Relaxed structures from a DFT study of these cases:
- a 2-atom Cu cluster on monolayer WS2
- a single Cu adatom on monolayer WS2
- a 3-atom Cu cluster on monolayer WS2
- a 4-atom Cu cluster on monolayer WS2
- a 5-atom Cu cluster on monolayer WS2
- a 6-atom Cu cluster on monolayer WS2

They can include metastable forms and reference structures, such as a clean host or a free molecule. Learned potentials proposed many of the starting structures, and made any amorphous part.

A slab (CuS32W16, net moment 1 μB), relaxed in r2SCAN+rVV10:
49
Lattice="12.6804 0 0 6.3402 10.9816 0 0 0 21.6" pbc="T T F"
S 1.585 0.914 1.989
S 4.757 0.916 1.997
S 7.925 0.928 2.014
S 11.093 0.917 1.997
S 3.176 3.656 1.994
S 6.351 3.654 2.014
S 9.499 3.654 2.014
S 12.675 3.656 1.994
S 4.762 6.404 1.995
S 7.925 6.403 1.997
S 11.088 6.403 1.994
S 14.266 6.406 1.991
S 6.342 9.152 1.989
S 9.509 9.152 1.989
S 12.679 9.158 1.994
S 15.852 9.158 1.994
W 6.334 0.002 3.564
W 9.517 0.002 3.564
W 1.585 2.742 3.553
W 4.754 2.739 3.564
W 7.925 2.745 3.582
W 11.097 2.739 3.564
W 3.172 5.49 3.555
W 6.345 5.495 3.564
W 9.505 5.495 3.565
W 12.679 5.49 3.554
W 4.758 8.238 3.554
W 7.925 8.24 3.554
W 11.092 8.238 3.553
W 14.266 8.238 3.554
W 6.344 10.98 3.554
W 9.507 10.979 3.554
S 1.585 0.912 5.118
S 4.745 0.909 5.13
S 11.106 0.909 5.13
S 3.162 3.662 5.119
S 12.689 3.662 5.119
S 4.75 6.413 5.119
S 7.925 6.418 5.13
S 11.101 6.412 5.119
S 14.265 6.406 5.115
S 12.678 9.143 5.119
S 15.854 9.143 5.119
S 6.343 9.153 5.118
S 9.508 9.152 5.118
S 7.926 0.867 5.17
S 6.299 3.685 5.17
S 9.551 3.684 5.17
Cu 7.924 2.745 6.41

A slab (CuS32W16, net moment 1 μB), relaxed in PBEsol:
49
Lattice="12.5852 0 0 6.2926 10.8991 0 0 0 21.4378" pbc="T T F"
S 1.573 0.907 1.958
S 4.722 0.91 1.966
S 7.865 0.921 1.983
S 11.01 0.91 1.966
S 3.152 3.628 1.963
S 6.303 3.627 1.983
S 9.428 3.627 1.983
S 12.58 3.628 1.963
S 4.726 6.356 1.964
S 7.866 6.355 1.966
S 11.005 6.355 1.963
S 14.158 6.358 1.96
S 6.294 9.084 1.958
S 9.438 9.083 1.958
S 12.584 9.089 1.963
S 15.733 9.089 1.963
W 6.286 0.002 3.538
W 9.445 0.002 3.537
W 1.573 2.722 3.527
W 4.718 2.718 3.538
W 11.013 2.718 3.538
W 3.148 5.449 3.528
W 12.584 5.449 3.528
W 6.297 5.454 3.538
W 9.434 5.454 3.538
W 4.723 8.176 3.527
W 7.866 8.178 3.527
W 11.009 8.176 3.527
W 14.159 8.176 3.528
W 6.296 10.897 3.527
W 9.435 10.897 3.527
W 7.866 2.725 3.555
S 1.573 0.906 5.095
S 4.709 0.902 5.107
S 7.866 0.861 5.147
S 11.022 0.902 5.107
S 3.138 3.635 5.097
S 12.594 3.635 5.097
S 6.252 3.657 5.148
S 9.48 3.656 5.147
S 4.714 6.364 5.097
S 7.866 6.37 5.108
S 11.018 6.364 5.097
S 14.158 6.358 5.092
S 6.296 9.084 5.096
S 9.437 9.084 5.095
S 12.582 9.075 5.097
S 15.735 9.075 5.097
Cu 7.865 2.725 6.377

A slab (CuS32W16, net moment 1 μB), relaxed in rev-vdW-DF2:
49
Lattice="12.6932 0 0 6.3466 10.9926 0 0 0 21.6218" pbc="T T F"
S 1.587 0.914 1.982
S 4.761 0.916 1.989
S 7.933 0.926 1.998
S 11.106 0.917 1.989
S 3.177 3.66 1.987
S 6.355 3.659 1.998
S 9.511 3.659 1.998
S 12.689 3.66 1.987
S 4.766 6.411 1.987
S 7.933 6.411 1.989
S 11.101 6.411 1.987
S 14.28 6.412 1.984
S 6.349 9.162 1.982
S 9.518 9.162 1.982
S 12.692 9.166 1.987
S 15.868 9.166 1.987
W 6.342 0.002 3.567
W 9.525 0.002 3.567
W 1.587 2.744 3.559
W 4.76 2.743 3.567
W 7.933 2.748 3.577
W 11.107 2.743 3.567
W 3.175 5.496 3.56
W 6.351 5.499 3.567
W 9.516 5.499 3.567
W 12.692 5.496 3.56
W 4.764 8.247 3.559
W 7.933 8.249 3.56
W 11.103 8.246 3.56
W 14.28 8.246 3.56
W 6.351 10.99 3.56
W 9.516 10.99 3.56
S 1.587 0.913 5.137
S 4.751 0.911 5.146
S 11.116 0.911 5.146
S 3.166 3.665 5.137
S 12.701 3.665 5.137
S 4.756 6.418 5.137
S 7.933 6.423 5.146
S 11.111 6.418 5.137
S 14.28 6.412 5.133
S 6.349 9.162 5.137
S 9.518 9.162 5.137
S 12.69 9.154 5.137
S 15.87 9.154 5.137
S 7.933 0.877 5.177
S 6.312 3.684 5.177
S 9.553 3.683 5.178
Cu 7.932 2.749 6.503

A slab (Cu2S32W16), relaxed in r2SCAN+rVV10:
50
Lattice="12.6804 0 0 6.3402 10.9816 0 0 0 21.6" pbc="T T F"
S 1.603 0.919 1.997
S 4.739 0.92 1.997
S 7.929 0.922 1.969
S 11.093 0.922 1.968
S 3.172 3.651 2.023
S 6.329 3.665 2.005
S 9.51 3.674 1.997
S 12.691 3.664 2.003
S 4.753 6.397 1.998
S 7.923 6.417 2.017
S 11.096 6.416 2.014
S 14.266 6.394 1.996
S 6.348 9.136 1.987
S 12.675 9.136 1.987
S 15.852 9.14 1.98
S 9.511 9.164 2.038
W 14.27 8.231 3.547
W 12.691 10.975 3.522
W 15.851 10.979 3.531
W 19.008 10.977 3.522
W 3.17 0.017 3.587
W 1.579 2.737 3.579
W 4.76 2.736 3.581
W 7.924 2.744 3.55
W 11.094 2.743 3.55
W 6.334 5.493 3.571
W 9.51 5.496 3.571
W 12.683 5.494 3.569
W 15.849 5.497 3.561
W 4.753 8.232 3.551
W 7.912 8.245 3.583
W 11.108 8.242 3.582
S 1.531 0.918 5.138
S 4.811 0.916 5.138
S 7.933 0.905 5.097
S 11.089 0.906 5.099
S 6.354 3.66 5.13
S 9.51 3.653 5.115
S 12.666 3.661 5.129
S 4.748 6.414 5.127
S 7.92 6.405 5.133
S 11.101 6.404 5.134
S 14.269 6.414 5.128
S 6.317 9.166 5.119
S 12.706 9.161 5.118
S 15.85 9.156 5.102
S 3.168 3.641 5.169
S 9.511 9.14 5.18
Cu 3.171 0.023 6.582
Cu 3.176 2.282 7.009

A slab (Cu2S32W16), relaxed in r2SCAN+rVV10:
50
Lattice="12.6804 0 0 6.3402 10.9816 0 0 0 21.6" pbc="T T F"
S 1.568 0.918 1.986
S 4.762 0.914 1.966
S 7.938 0.908 1.994
S 11.105 0.91 2.015
S 3.16 3.666 1.979
S 6.345 3.655 1.966
S 9.52 3.668 2.002
S 12.675 3.668 1.997
S 4.744 6.419 1.986
S 7.936 6.418 2
S 11.087 6.41 2.021
S 14.256 6.407 1.996
S 6.351 9.145 2.039
S 9.504 9.136 1.999
S 12.679 9.14 2.002
S 15.86 9.145 2.015
W 3.172 0.016 3.522
W 6.339 0.001 3.548
W 4.754 2.746 3.529
W 7.924 2.746 3.548
W 6.327 5.481 3.522
W 15.845 5.491 3.55
W 0.013 0.006 3.583
W 11.101 2.748 3.568
W 14.263 2.75 3.55
W 9.503 5.49 3.579
W 12.683 5.489 3.561
W 4.757 8.222 3.583
W 7.939 8.228 3.589
W 11.092 8.243 3.579
W 14.266 8.23 3.568
W 15.855 10.979 3.571
S 1.607 0.929 5.121
S 4.753 0.927 5.098
S 7.918 0.92 5.115
S 11.097 0.922 5.135
S 9.504 3.647 5.131
S 3.176 3.657 5.102
S 6.329 3.656 5.098
S 12.689 3.662 5.129
S 7.897 6.347 5.138
S 4.753 6.38 5.121
S 14.269 6.398 5.129
S 15.845 9.147 5.134
S 9.547 9.205 5.138
S 12.688 9.164 5.131
S 11.075 6.418 5.176
S 6.326 9.159 5.188
Cu 7.968 8.211 6.535
Cu 9.916 7.088 7.048

A slab (Cu2S32W16), relaxed in r2SCAN+rVV10:
50
Lattice="12.6804 0 0 6.3402 10.9816 0 0 0 21.6" pbc="T T F"
S 1.594 0.922 2.002
S 4.749 0.922 1.997
S 7.915 0.921 1.979
S 11.099 0.91 1.966
S 3.163 3.665 2.021
S 6.331 3.662 1.997
S 9.499 3.674 1.986
S 12.691 3.673 1.997
S 4.754 6.394 2.002
S 7.934 6.4 2.015
S 11.105 6.4 2.038
S 14.26 6.39 1.997
S 6.353 9.144 1.995
S 9.52 9.146 2.015
S 12.663 9.155 1.986
S 15.858 9.15 1.965
W 9.51 0 3.529
W 12.679 0 3.548
W 11.084 2.736 3.521
W 17.435 8.237 3.548
W 14.268 8.251 3.521
W 3.176 0.004 3.569
W 6.337 0.005 3.551
W 4.759 2.743 3.562
W 7.92 2.746 3.55
W 14.257 2.745 3.579
W 6.341 5.484 3.568
W 9.512 5.476 3.583
W 12.694 5.483 3.586
W 15.846 5.498 3.578
W 7.93 8.233 3.572
W 11.109 8.242 3.583
S 1.578 0.903 5.131
S 4.764 0.917 5.13
S 7.931 0.912 5.102
S 11.084 0.911 5.098
S 9.509 3.634 5.122
S 12.653 3.606 5.137
S 6.344 3.652 5.13
S 4.762 6.418 5.131
S 7.921 6.402 5.135
S 14.299 6.458 5.137
S 6.333 9.156 5.115
S 9.512 9.157 5.135
S 12.703 9.165 5.121
S 15.848 9.162 5.099
S 3.148 3.673 5.176
S 11.085 6.412 5.187
Cu 12.71 5.475 6.553
Cu 14.675 4.365 7.04

A slab (Cu2S32W16), relaxed in r2SCAN+rVV10:
50
Lattice="12.6804 0 0 6.3402 10.9816 0 0 0 21.6" pbc="T T F"
S 1.591 0.913 1.992
S 4.755 0.912 1.996
S 7.92 0.913 1.992
S 11.095 0.915 1.99
S 3.171 3.661 1.988
S 6.339 3.661 1.988
S 9.51 3.666 1.992
S 12.681 3.667 1.992
S 4.756 6.405 1.988
S 7.927 6.407 1.996
S 11.095 6.426 2.027
S 14.263 6.408 1.996
S 6.345 9.148 1.992
S 9.528 9.141 2.027
S 12.663 9.141 2.027
S 15.846 9.148 1.992
W 0.001 -0.001 3.553
W 3.172 0.008 3.564
W 6.338 0.009 3.564
W 9.509 -0.001 3.553
W 1.587 2.746 3.552
W 4.755 2.748 3.554
W 7.924 2.746 3.552
W 11.096 2.747 3.553
W 3.172 5.489 3.553
W 6.338 5.489 3.553
W 9.502 5.488 3.564
W 12.689 5.488 3.564
W 4.755 8.235 3.552
W 7.919 8.23 3.564
W 11.095 8.236 3.612
W 14.272 8.23 3.564
S 1.579 0.923 5.119
S 4.755 0.927 5.128
S 7.932 0.923 5.119
S 11.095 0.915 5.114
S 3.172 3.662 5.116
S 6.339 3.661 5.116
S 9.507 3.651 5.119
S 12.684 3.651 5.119
S 4.755 6.404 5.116
S 7.915 6.4 5.128
S 14.276 6.399 5.128
S 6.33 9.153 5.119
S 15.861 9.153 5.119
S 11.095 6.338 5.164
S 9.451 9.185 5.164
S 12.739 9.185 5.164
Cu 11.094 8.237 6.427
Cu 11.081 8.228 8.649

A slab (Cu2S32W16), relaxed in PBEsol:
50
Lattice="12.5852 0 0 6.2926 10.8991 0 0 0 21.4378" pbc="T T F"
S 4.726 0.905 1.932
S 3.136 3.639 1.944
S 6.298 3.629 1.932
S 1.555 0.909 1.955
S 7.879 0.901 1.96
S 11.023 0.902 1.981
S 9.448 3.644 1.969
S 12.579 3.642 1.963
S 4.71 6.373 1.954
S 7.879 6.377 1.977
S 11.002 6.363 1.99
S 14.148 6.359 1.962
S 6.308 9.074 2.014
S 9.428 9.062 1.977
S 12.581 9.069 1.969
S 15.742 9.076 1.981
W 3.148 0.016 3.496
W 6.291 0.001 3.518
W 4.719 2.725 3.498
W 7.865 2.725 3.518
W 11.018 2.728 3.538
W 14.156 2.729 3.52
W 6.28 5.44 3.496
W 12.588 5.448 3.534
W 15.726 5.449 3.52
W 14.158 8.168 3.538
W 15.736 10.897 3.542
W 0.013 0.008 3.557
W 9.433 5.449 3.556
W 4.72 8.159 3.557
W 7.878 8.167 3.577
W 11.009 8.18 3.556
S 1.597 0.925 5.098
S 4.719 0.922 5.074
S 7.857 0.913 5.089
S 11.01 0.918 5.11
S 3.153 3.629 5.076
S 6.28 3.627 5.074
S 9.432 3.617 5.107
S 12.595 3.633 5.103
S 4.716 6.329 5.098
S 7.838 6.288 5.127
S 14.164 6.349 5.103
S 9.485 9.142 5.127
S 12.596 9.096 5.107
S 15.723 9.079 5.11
S 10.994 6.368 5.154
S 6.261 9.101 5.17
Cu 7.874 8.169 6.463
Cu 9.819 7.047 6.985

A slab (Cu2S32W16), relaxed in rev-vdW-DF2:
50
Lattice="12.6932 0 0 6.3466 10.9926 0 0 0 21.6218" pbc="T T F"
S 1.569 0.92 1.978
S 4.768 0.916 1.959
S 7.947 0.908 1.988
S 11.116 0.911 2.007
S 3.164 3.67 1.972
S 6.351 3.657 1.959
S 9.53 3.67 1.994
S 12.687 3.672 1.99
S 4.748 6.426 1.978
S 7.944 6.421 1.986
S 11.1 6.417 2.009
S 14.27 6.414 1.99
S 9.518 9.147 1.985
S 12.693 9.149 1.994
S 6.354 9.156 2.026
S 15.876 9.155 2.007
W 3.175 0.015 3.526
W 4.76 2.748 3.535
W 6.334 5.488 3.526
W 0.013 0.006 3.587
W 6.346 0 3.554
W 7.933 2.749 3.554
W 11.112 2.751 3.574
W 14.277 2.753 3.555
W 9.513 5.496 3.581
W 12.694 5.496 3.567
W 15.861 5.496 3.555
W 4.762 8.231 3.587
W 7.947 8.236 3.583
W 14.28 8.239 3.574
W 11.103 8.25 3.581
W 15.872 10.99 3.577
S 1.609 0.93 5.138
S 4.756 0.926 5.117
S 7.926 0.92 5.134
S 3.179 3.661 5.12
S 6.336 3.662 5.117
S 9.513 3.654 5.148
S 12.701 3.666 5.147
S 4.759 6.386 5.138
S 7.905 6.366 5.144
S 14.283 6.404 5.147
S 9.546 9.208 5.144
S 12.699 9.172 5.148
S 11.108 0.922 5.153
S 11.084 6.425 5.189
S 6.343 9.163 5.197
S 15.863 9.156 5.153
Cu 7.929 8.245 6.682
Cu 9.905 7.109 7.138

A slab (Cu2S32W16), relaxed in PBEsol:
50
Lattice="12.5852 0 0 6.2926 10.8991 0 0 0 21.4378" pbc="T T F"
S 1.58 0.904 1.96
S 4.72 0.904 1.965
S 7.859 0.904 1.96
S 11.012 0.908 1.958
S 3.147 3.634 1.954
S 6.292 3.634 1.954
S 9.439 3.641 1.96
S 12.585 3.64 1.96
S 4.719 6.356 1.954
S 7.87 6.36 1.965
S 11.012 6.383 2.001
S 14.155 6.36 1.965
S 6.299 9.079 1.96
S 9.46 9.07 2.001
S 12.564 9.07 2.002
S 15.725 9.079 1.96
W 0.001 -0.001 3.525
W 3.148 0.009 3.538
W 6.291 0.009 3.538
W 9.438 -0.001 3.525
W 1.575 2.726 3.522
W 4.72 2.728 3.524
W 7.864 2.726 3.522
W 11.012 2.726 3.525
W 3.149 5.448 3.524
W 6.29 5.448 3.524
W 9.43 5.447 3.538
W 12.594 5.447 3.538
W 4.719 8.173 3.522
W 7.859 8.168 3.538
W 14.165 8.168 3.538
W 11.012 8.174 3.596
S 1.565 0.918 5.096
S 4.719 0.923 5.105
S 7.874 0.918 5.096
S 11.012 0.908 5.089
S 3.148 3.634 5.091
S 6.291 3.634 5.091
S 9.434 3.621 5.096
S 12.59 3.621 5.095
S 11.012 6.281 5.147
S 4.72 6.356 5.091
S 7.853 6.351 5.105
S 14.171 6.351 5.105
S 6.28 9.085 5.096
S 9.372 9.121 5.147
S 12.652 9.121 5.147
S 15.744 9.084 5.096
Cu 11.012 8.175 6.389
Cu 11.008 8.17 8.614

A slab (Cu2S32W16), relaxed in rev-vdW-DF2:
50
Lattice="12.6932 0 0 6.3466 10.9926 0 0 0 21.6218" pbc="T T F"
S 1.592 0.913 1.983
S 4.76 0.913 1.987
S 7.928 0.913 1.983
S 11.107 0.916 1.983
S 3.174 3.664 1.978
S 6.346 3.665 1.979
S 9.52 3.67 1.983
S 12.694 3.67 1.983
S 4.76 6.412 1.978
S 7.936 6.414 1.987
S 11.107 6.434 2.019
S 14.277 6.414 1.987
S 9.539 9.15 2.019
S 12.675 9.15 2.019
S 6.352 9.157 1.983
S 15.861 9.157 1.983
W 0.001 -0.001 3.557
W 3.175 0.008 3.567
W 6.345 0.008 3.567
W 9.519 -0.001 3.557
W 1.588 2.749 3.555
W 7.932 2.749 3.555
W 11.107 2.749 3.557
W 4.76 2.751 3.556
W 3.176 5.495 3.556
W 6.344 5.495 3.556
W 9.512 5.494 3.567
W 12.701 5.494 3.567
W 4.76 8.243 3.555
W 7.927 8.239 3.567
W 11.107 8.244 3.619
W 14.286 8.239 3.567
S 1.581 0.924 5.136
S 4.76 0.929 5.144
S 7.939 0.924 5.136
S 11.107 0.916 5.13
S 3.175 3.665 5.132
S 6.345 3.665 5.132
S 9.516 3.655 5.136
S 12.697 3.655 5.136
S 4.76 6.41 5.132
S 7.922 6.406 5.144
S 14.291 6.406 5.144
S 6.337 9.162 5.136
S 15.877 9.162 5.136
S 11.107 6.345 5.179
S 9.461 9.194 5.179
S 12.752 9.194 5.179
Cu 11.107 8.245 6.507
Cu 11.106 8.229 8.76

A slab (Cu3S32W16, net moment 1 μB), relaxed in r2SCAN+rVV10:
51
Lattice="12.6804 0 0 6.3402 10.9816 0 0 0 21.6" pbc="T T F"
S 1.586 0.915 1.998
S 4.761 0.918 2.004
S 7.922 0.909 1.993
S 11.091 0.914 1.998
S 3.176 3.664 2.003
S 6.334 3.657 2.018
S 9.514 3.658 1.992
S 12.683 3.661 1.995
S 4.749 6.406 1.993
S 7.925 6.41 1.991
S 11.1 6.408 2.001
S 14.27 6.408 2.004
S 6.336 9.148 1.998
S 9.512 9.153 1.995
S 12.684 9.154 2.004
S 15.85 9.151 2.001
W 6.347 0 3.568
W 4.741 2.738 3.582
W 7.941 2.729 3.553
W 11.095 2.745 3.557
W 14.263 2.747 3.556
W 3.173 5.496 3.568
W 6.334 5.512 3.552
W 9.507 5.489 3.556
W 12.683 5.489 3.563
W 7.925 8.236 3.557
W 11.095 8.239 3.563
W 14.268 8.238 3.568
W 17.431 8.232 3.561
W 9.51 10.979 3.556
W 15.845 10.979 3.561
W 19.014 10.978 3.558
S 1.578 0.911 5.124
S 4.754 0.886 5.14
S 7.929 0.917 5.136
S 11.094 0.915 5.119
S 3.144 3.673 5.141
S 6.372 3.679 5.122
S 9.515 3.659 5.118
S 12.679 3.658 5.123
S 4.759 6.407 5.136
S 7.926 6.411 5.118
S 11.094 6.405 5.119
S 14.265 6.406 5.131
S 6.34 9.15 5.118
S 9.507 9.151 5.123
S 12.68 9.151 5.131
S 15.855 9.154 5.128
Cu 4.862 1.426 7.287
Cu 5.964 3.438 7.258
Cu 3.669 3.489 7.286

A slab (Cu3S32W16, net moment 1 μB), relaxed in r2SCAN+rVV10:
51
Lattice="12.6804 0 0 6.3402 10.9816 0 0 0 21.6" pbc="T T F"
S 1.574 0.908 2.004
S 4.745 0.926 1.996
S 7.93 0.927 2.013
S 11.1 0.906 1.966
S 3.178 3.655 2.003
S 6.354 3.655 2.027
S 9.509 3.656 2.016
S 12.678 3.655 1.994
S 4.767 6.403 2.008
S 7.908 6.405 1.988
S 11.098 6.411 1.98
S 14.274 6.403 1.996
S 12.68 9.148 1.979
S 6.347 9.165 2.008
S 9.503 9.152 1.992
S 15.859 9.155 1.995
W 9.506 5.524 3.545
W 12.676 5.496 3.549
W 11.095 8.238 3.546
W 12.66 10.967 3.544
W 9.541 0.008 3.553
W 12.657 0.014 3.573
W 1.585 2.741 3.558
W 4.755 2.743 3.576
W 7.927 2.748 3.59
W 11.101 2.701 3.552
W 3.174 5.487 3.563
W 6.348 5.491 3.579
W 4.76 8.239 3.563
W 7.928 8.225 3.561
W 14.261 8.239 3.551
W 9.506 10.977 3.559
S 7.909 0.845 5.131
S 1.587 0.916 5.125
S 4.751 0.903 5.123
S 3.16 3.659 5.129
S 9.569 3.717 5.131
S 12.681 3.66 5.111
S 4.752 6.414 5.13
S 7.933 6.409 5.138
S 11.101 6.418 5.109
S 14.263 6.408 5.112
S 9.513 9.149 5.116
S 12.674 9.144 5.111
S 6.346 9.151 5.128
S 15.853 9.152 5.118
S 11.064 0.926 5.18
S 6.318 3.674 5.177
Cu 8.003 2.73 6.477
Cu 10.017 1.412 7.08
Cu 8.601 2.32 8.645

A slab (Cu3S32W16, net moment 1 μB), relaxed in r2SCAN+rVV10:
51
Lattice="12.6804 0 0 6.3402 10.9816 0 0 0 21.6" pbc="T T F"
S 1.584 0.916 2.003
S 4.748 0.919 1.998
S 7.925 0.913 2.009
S 11.103 0.918 1.997
S 3.174 3.654 2.002
S 6.342 3.668 1.995
S 9.51 3.668 1.996
S 12.678 3.654 2.003
S 4.755 6.406 2.001
S 7.926 6.407 1.995
S 11.096 6.406 1.999
S 14.266 6.4 2.001
S 12.679 9.147 1.995
S 15.854 9.147 1.993
S 6.342 9.155 1.999
S 9.509 9.153 1.999
W 0 -0.001 3.565
W 3.167 -0.001 3.565
W 1.585 2.743 3.565
W 4.763 2.743 3.558
W 11.086 2.74 3.557
W 7.925 2.767 3.556
W 3.172 5.486 3.563
W 6.346 5.495 3.564
W 9.505 5.496 3.563
W 12.677 5.487 3.562
W 4.756 8.238 3.561
W 7.921 8.237 3.559
W 11.093 8.235 3.56
W 14.266 8.234 3.559
W 12.661 10.971 3.557
W 15.87 10.97 3.556
S 1.585 0.915 5.126
S 4.753 0.915 5.13
S 7.927 0.885 5.101
S 11.098 0.913 5.132
S 3.176 3.657 5.125
S 12.676 3.657 5.123
S 4.754 6.409 5.124
S 7.925 6.403 5.134
S 11.097 6.409 5.124
S 14.265 6.404 5.121
S 9.509 9.149 5.123
S 12.679 9.146 5.122
S 15.853 9.148 5.123
S 6.34 9.151 5.127
S 6.361 3.691 5.153
S 9.494 3.692 5.152
Cu 7.931 3.612 6.874
Cu 7.951 1.248 7.224
Cu 7.949 2.654 8.992

A slab (Cu3S32W16, net moment 1 μB), relaxed in r2SCAN+rVV10:
51
Lattice="12.6804 0 0 6.3402 10.9816 0 0 0 21.6" pbc="T T F"
S 1.585 0.916 2.001
S 4.757 0.916 2.005
S 7.924 0.919 2.001
S 11.096 0.919 2
S 3.171 3.659 2.001
S 6.343 3.657 2.001
S 9.511 3.661 2.004
S 12.681 3.66 2.005
S 4.763 6.394 1.99
S 7.93 6.405 2
S 11.095 6.407 2.005
S 14.263 6.405 1.999
S 6.345 9.154 1.991
S 9.511 9.151 2.001
S 12.679 9.153 2.001
S 15.843 9.164 1.99
W 17.429 8.233 3.533
W 6.342 0 3.567
W 9.507 0.01 3.563
W 12.677 0.001 3.56
W 1.585 2.743 3.565
W 4.756 2.747 3.567
W 7.925 2.745 3.567
W 11.093 2.746 3.566
W 3.171 5.49 3.558
W 6.348 5.483 3.562
W 9.51 5.488 3.566
W 12.678 5.489 3.566
W 7.924 8.233 3.56
W 11.093 8.237 3.565
W 14.265 8.237 3.558
W 9.508 10.98 3.564
S 1.583 0.913 5.125
S 4.755 0.915 5.127
S 7.925 0.914 5.134
S 11.099 0.916 5.129
S 3.171 3.664 5.127
S 6.339 3.661 5.134
S 9.511 3.661 5.13
S 12.682 3.659 5.127
S 4.762 6.397 5.114
S 7.928 6.409 5.129
S 11.095 6.408 5.127
S 14.265 6.406 5.13
S 6.33 9.146 5.113
S 9.507 9.151 5.125
S 12.684 9.151 5.127
S 15.847 9.162 5.114
Cu 4.553 6.725 7.24
Cu 16.028 8.816 7.241
Cu 16.681 7.798 9.171

A slab (Cu3S32W16, net moment 1 μB), relaxed in r2SCAN+rVV10:
51
Lattice="12.6804 0 0 6.3402 10.9816 0 0 0 21.6" pbc="T T F"
S 1.587 0.918 2.003
S 4.754 0.913 1.997
S 7.923 0.913 1.996
S 11.095 0.918 1.997
S 3.166 3.654 1.994
S 6.338 3.658 1.995
S 9.513 3.659 1.997
S 12.685 3.661 1.999
S 4.757 6.405 1.988
S 7.926 6.404 1.992
S 11.103 6.41 2.008
S 14.256 6.403 2.018
S 6.341 9.153 1.999
S 9.514 9.153 2.001
S 12.676 9.153 1.99
S 15.848 9.154 1.992
W 3.174 0.002 3.565
W 6.339 -0.001 3.56
W 9.508 0 3.559
W 12.679 0.002 3.563
W 1.587 2.747 3.57
W 4.756 2.743 3.56
W 7.922 2.742 3.558
W 11.101 2.746 3.56
W 3.188 5.479 3.551
W 6.339 5.492 3.556
W 9.505 5.491 3.554
W 12.67 5.473 3.585
W 4.753 8.234 3.557
W 7.926 8.234 3.56
W 11.104 8.249 3.567
W 14.257 8.26 3.555
S 1.586 0.912 5.131
S 4.759 0.917 5.128
S 7.924 0.915 5.122
S 11.092 0.913 5.127
S 12.679 3.631 5.149
S 3.177 3.663 5.133
S 6.34 3.661 5.119
S 9.502 3.658 5.126
S 4.759 6.404 5.12
S 7.921 6.403 5.122
S 11.066 6.419 5.139
S 14.297 6.421 5.126
S 6.338 9.149 5.12
S 9.509 9.153 5.129
S 12.684 9.156 5.138
S 15.85 9.154 5.122
Cu 12.761 4.217 7.283
Cu 13.872 6.243 7.255
Cu 11.59 6.286 7.271

A slab (Cu3S32W16, net moment 1 μB), relaxed in r2SCAN+rVV10:
51
Lattice="12.6804 0 0 6.3402 10.9816 0 0 0 21.6" pbc="T T F"
S 1.579 0.918 1.994
S 4.755 0.924 1.993
S 7.931 0.919 1.992
S 11.093 0.926 1.966
S 3.168 3.669 2.005
S 6.342 3.67 2.005
S 9.521 3.655 2.004
S 12.67 3.655 2.004
S 4.755 6.421 2.025
S 7.919 6.392 1.993
S 11.095 6.398 1.988
S 14.271 6.393 1.995
S 6.332 9.149 2.013
S 15.861 9.148 2.012
S 9.514 9.151 1.978
S 12.677 9.152 1.978
W 7.951 8.223 3.546
W 11.096 8.235 3.544
W 14.241 8.226 3.545
W 9.514 10.975 3.55
W 12.678 10.977 3.55
W 9.538 0.023 3.551
W 12.649 0.024 3.551
W 7.929 2.747 3.562
W 11.096 2.724 3.573
W 14.262 2.748 3.562
W 4.755 2.751 3.564
W 6.342 5.495 3.578
W 9.514 5.493 3.559
W 12.676 5.492 3.559
W 15.849 5.494 3.577
W 4.757 8.238 3.591
S 1.583 0.915 5.114
S 4.755 0.912 5.115
S 7.926 0.915 5.116
S 3.165 3.652 5.132
S 6.345 3.653 5.131
S 9.511 3.663 5.129
S 12.682 3.662 5.13
S 7.936 6.409 5.13
S 11.095 6.412 5.119
S 14.253 6.409 5.127
S 9.525 9.149 5.112
S 12.667 9.15 5.112
S 6.415 9.174 5.134
S 15.779 9.174 5.133
S 11.092 0.883 5.176
S 4.755 6.38 5.181
Cu 17.446 8.305 6.475
Cu 17.39 10.703 7.082
Cu 17.415 9.023 8.648

A slab (Cu3S32W16, net moment 1 μB), relaxed in PBEsol:
51
Lattice="12.5852 0 0 6.2926 10.8991 0 0 0 21.4378" pbc="T T F"
S 1.575 0.913 1.972
S 4.719 0.906 1.965
S 7.863 0.905 1.963
S 11.012 0.913 1.965
S 3.14 3.627 1.963
S 6.29 3.631 1.961
S 9.444 3.632 1.966
S 12.591 3.636 1.973
S 4.721 6.357 1.955
S 7.867 6.356 1.959
S 11.022 6.361 1.981
S 14.147 6.354 1.989
S 6.294 9.086 1.967
S 9.444 9.083 1.97
S 12.58 9.082 1.959
S 15.729 9.085 1.959
W 3.15 0.002 3.537
W 9.437 -0.001 3.53
W 12.584 0.003 3.535
W 1.575 2.727 3.545
W 4.719 2.722 3.531
W 7.862 2.722 3.529
W 11.016 2.725 3.535
W 3.163 5.438 3.525
W 6.291 5.45 3.526
W 9.433 5.448 3.528
W 7.867 8.171 3.532
W 11.019 8.186 3.542
W 14.151 8.196 3.53
W 17.302 8.172 3.528
W 12.583 10.896 3.533
W 12.577 5.435 3.565
S 1.574 0.904 5.108
S 4.723 0.91 5.104
S 7.864 0.908 5.098
S 11.007 0.905 5.103
S 3.155 3.635 5.112
S 6.292 3.634 5.095
S 9.429 3.63 5.104
S 12.584 3.603 5.129
S 4.725 6.357 5.096
S 7.86 6.355 5.098
S 10.979 6.372 5.118
S 14.196 6.377 5.104
S 6.291 9.081 5.096
S 9.436 9.084 5.106
S 12.589 9.086 5.118
S 15.733 9.086 5.098
Cu 12.667 4.185 7.248
Cu 11.498 6.25 7.237
Cu 13.777 6.208 7.221
